Computed properties of BaSiSO6 (F-43m)

BaSiSO6 was built from BaPbSO6 (F-43m; itself a randomly generated crystal) by replacing Pb by Si.

Method
Structure relaxed by PBE in the program VASP. Relaxed separately: the machine-learned potential MACE-MPA-0, r2SCAN (VASP) and PBEsol (Quantum ESPRESSO).

Computing times, on virtual CPUs of a shared server
Method | k-points | One run
PBE (VASP) | 6×6×6 | not given
PBEsol (Quantum ESPRESSO) | 6×6×6 | 1.9 min on 1 CPU
r2SCAN (VASP) | 6×6×6 | not given
MACE-MPA-0 | n/a | under 1 s on 1 CPU
One run is the wall time to compute the 9-atom cell from scratch, at fixed geometry with those k-points, plus any analysis of its bands, orbitals and charges, which differs between methods.

A machine-learned potential finds that this structure, once disturbed, distorts and gains at least 848 meV per atom. The density of states is a broadened average over interpolated bands, and can be 20% or more from the value at the Fermi level itself. The orbitals' densities at the program's own Fermi level add up to more than the PBE density of states. Two such values in three are over 10% too low, and some by half. The formation energy's elemental references include the S8 molecule.

Properties
Property | Method and value
Formation energy (eV/atom) | PBE gives −1.211, MACE-MPA-0 gives −1.376, PBEsol gives −1.385
Volume per atom (Å³) | PBE gives 10.89, MACE-MPA-0 gives 11.10, r2SCAN gives 10.46, PBEsol gives 10.42
Density of states at E_F (states/eV per atom) | PBE gives 0.33
Highest phonon at Γ (cm⁻¹) | PBE gives 587, MACE-MPA-0 gives 580, r2SCAN gives 691

It has no band gap in PBE, and the states at the Fermi level are mainly O p. Local-orbital LDA in the program SIESTA disagrees on the formation energy, giving −1.850 eV/atom.

Stability
At 0 K, PBE finds it unstable, with imaginary vibration at the zone centre (down to 411i cm⁻¹).

Structure
The crystal is cubic (F-43m). Its primitive cell in extended XYZ format, in Å:
9
Lattice="0 3.6599 3.6599 3.6599 0 3.6599 3.6599 3.6599 0" pbc="T T T"
O 1.774 3.66 3.66
O 3.66 3.66 1.774
O 3.66 5.546 3.66
O 3.66 3.66 5.546
O 3.66 1.774 3.66
O 5.546 3.66 3.66
S 0 0 0
Ba 5.49 5.49 5.49
Si 3.66 3.66 3.66